Relaxed surfaces of ScTiB2O6 (P21/c)

Miller indices refer to the conventional cell with roughly a = 7.4 Å, b = 4.7 Å, c = 5.7 Å, beta = 104.6°. A slab's termination, or an adsorbate's site, needn't be the most stable one. Unless it was free, the lattice is the bulk crystal's, which may come from another functional.

A (001) slab (8 B, 24 O, 4 Sc and 4 Ti atoms, net moment 4 μB), relaxed in r2SCAN:
40
Lattice="4.7357 0 0 0 7.3649 0 0 0 24.9245" pbc="T T F"
O 1.543 0.426 7.499
O 3.221 4.225 7.58
O 1.037 3.344 8.166
B 2.416 3.348 8.243
O 3.687 7.007 8.231
B 2.304 6.973 8.251
Sc 0.09 1.443 8.369
Ti 4.657 5.167 8.383
O 3.028 2.399 9.068
O 1.651 6.069 9.122
O 0.678 1.172 10.307
O 4.04 4.913 10.281
Sc 2.404 2.177 11.044
O 3.358 0.274 11.09
B 4.735 0.282 11.117
B 0.007 4.037 11.085
O 1.383 4.042 11.057
Ti 2.347 5.859 11.05
O 4.071 3.152 11.886
O 0.696 6.795 11.935
O 1.703 1.882 13.039
O 3.064 5.604 12.99
B 2.375 0.997 13.84
O 0.991 4.761 13.834
B 2.367 4.753 13.808
O 3.751 0.992 13.867
Sc 0.036 2.858 13.88
Ti 4.715 6.54 13.874
O 1.672 0.121 14.644
O 3.045 3.862 14.617
O 4.018 6.33 15.803
O 0.66 2.636 15.856
Ti 2.289 7.233 16.542
Sc 2.457 3.591 16.556
B 0.049 1.687 16.681
O 1.319 5.392 16.693
B 4.672 5.426 16.673
O 3.405 1.691 16.758
O 0.853 0.809 17.345
O 3.91 4.609 17.425

A (21-1) slab (16 B, 48 O, 8 Sc and 8 Ti atoms, net moment 8 μB), relaxed in r2SCAN:
80
Lattice="7.4475 0 0 0.0024 9.4085 0 0 0 24.8921" pbc="T T F"
O 3.411 0.803 7.547
O 7.184 3.981 7.513
O 3.53 5.603 7.545
O 7.237 8.599 7.56
O 6.348 1.349 8.131
O 2.631 3.439 8.119
B 6.318 4.724 8.235
B 2.633 4.824 8.199
O 6.316 6.109 8.247
B 6.348 9.376 8.232
B 2.582 0.04 8.287
O 2.589 8.069 8.276
Sc 4.433 2.278 8.367
Sc 0.713 2.494 8.352
Ti 4.447 7.036 8.393
Ti 0.71 7.169 8.401
O 1.68 5.439 9.027
O 1.667 0.697 9.142
O 5.398 4.057 9.064
O 5.408 8.756 9.068
O 4.17 1.688 10.318
O 0.433 3.09 10.29
O 4.162 6.457 10.282
O 0.478 7.807 10.283
Ti 5.17 0.041 11.043
Ti 1.447 0.091 11.032
O 7.004 1.007 11.045
O 3.281 3.765 11.043
Sc 5.171 4.734 11.016
Sc 1.452 4.813 11.033
B 3.275 2.395 11.112
B 7.015 2.378 11.102
O 7.01 5.764 11.068
B 7.011 7.136 11.068
B 3.288 7.171 11.081
O 3.308 8.545 11.072
O 2.383 1.731 11.911
O 6.149 3.065 11.92
O 2.415 6.48 11.88
O 6.126 7.836 11.853
O 4.901 0.783 12.981
O 1.16 4.086 13.039
O 4.871 5.442 13.012
O 1.137 8.857 12.973
B 0.269 0.135 13.79
B 4.009 0.119 13.78
O 0.279 1.507 13.847
Ti 2.113 2.473 13.849
O 3.978 3.377 13.82
B 0.275 4.786 13.824
B 3.998 4.751 13.812
O 0.276 6.158 13.824
O 4.005 8.157 13.849
Ti 5.837 2.422 13.86
Sc 5.834 7.11 13.859
Sc 2.115 7.188 13.876
O 3.114 0.826 14.575
O 6.808 4.116 14.609
O 3.124 5.465 14.61
O 6.853 8.832 14.602
O 5.617 1.816 15.75
O 1.878 3.166 15.824
O 1.888 7.866 15.828
O 5.606 6.484 15.866
Sc 6.57 0.02 16.54
Sc 2.851 0.236 16.525
Ti 6.576 4.753 16.491
Ti 2.839 4.886 16.499
B 4.702 2.474 16.605
O 4.696 3.854 16.616
O 0.97 5.813 16.645
B 0.938 2.547 16.661
B 4.653 7.099 16.693
B 0.968 7.198 16.657
O 0.936 1.164 16.762
O 4.655 8.483 16.773
O 3.872 1.711 17.345
O 0.049 3.324 17.332
O 3.755 6.319 17.347
O 0.102 7.942 17.379

A (20-1) slab (16 B, 48 O, 8 Sc and 8 Ti atoms, net moment 8 μB), relaxed in r2SCAN:
80
Lattice="4.7357 0 0 0 12.0008 0 0 0 27.8775" pbc="T T F"
O 2.714 4.009 7.434
O 2.003 9.924 7.486
B 2.5 11.168 7.831
B 2.22 5.201 7.876
O 3.828 11.338 7.948
O 1.687 0.283 8.147
O 0.875 5.344 8.051
Sc 2.413 2.266 8.223
O 3.008 6.322 8.233
Ti 2.336 8.244 8.215
O 0.58 7.889 9.041
O 4.187 1.926 9.077
Ti 4.659 5.906 9.533
Sc 0.084 11.895 9.51
B 0.02 3.005 9.724
O 3.353 8.957 9.747
B 4.725 8.958 9.662
O 1.397 2.981 9.813
O 3.998 4.037 10.179
O 0.715 10.001 10.163
O 1.626 5.574 10.841
O 3.059 11.646 10.813
O 3.722 6.643 11.287
B 2.34 6.653 11.306
O 1.009 0.69 11.401
B 2.391 0.71 11.373
Ti 2.378 3.726 11.46
Sc 2.369 9.747 11.45
O 1.681 7.755 11.815
O 3.088 1.797 11.854
O 0.707 3.272 12.596
O 4.072 9.312 12.61
Ti 0.011 1.35 13.034
Sc 4.729 7.341 13.015
B 0.015 4.35 13.089
O 3.368 4.362 13.09
B 4.726 10.399 13.144
O 1.371 10.406 13.181
O 0.691 5.435 13.595
O 4.009 11.483 13.59
O 1.641 0.96 14.288
O 3.059 7.008 14.283
B 2.359 2.044 14.733
O 3.739 2.038 14.697
O 1 8.081 14.787
B 2.383 8.093 14.788
Ti 2.379 11.093 14.844
Sc 2.361 5.102 14.863
O 1.705 3.132 15.267
O 3.074 9.172 15.281
O 0.72 10.646 16.023
O 4.049 4.688 16.062
Sc 0.001 2.696 16.427
Ti 0.011 8.717 16.418
B 0.023 11.733 16.505
O 3.377 11.754 16.477
O 1.354 5.8 16.591
B 4.708 5.79 16.571
O 3.994 6.87 17.037
O 0.691 0.798 17.065
O 3.082 2.442 17.715
O 1.63 8.406 17.698
O 0.985 3.486 18.13
O 3.764 9.463 18.065
B 2.358 3.485 18.216
B 2.387 9.439 18.153
Ti 2.291 6.538 18.344
Sc 2.452 0.549 18.367
O 2.948 4.555 18.837
O 1.819 10.517 18.8
O 0.64 6.121 19.644
O 4.055 0.159 19.731
Ti 4.704 4.2 19.663
Sc 0.045 10.178 19.654
O 3.243 7.099 19.826
O 1.46 1.105 19.929
B 0.133 1.276 20.047
B 4.588 7.242 20.001
O 4.371 2.519 20.391
O 0.346 8.435 20.444
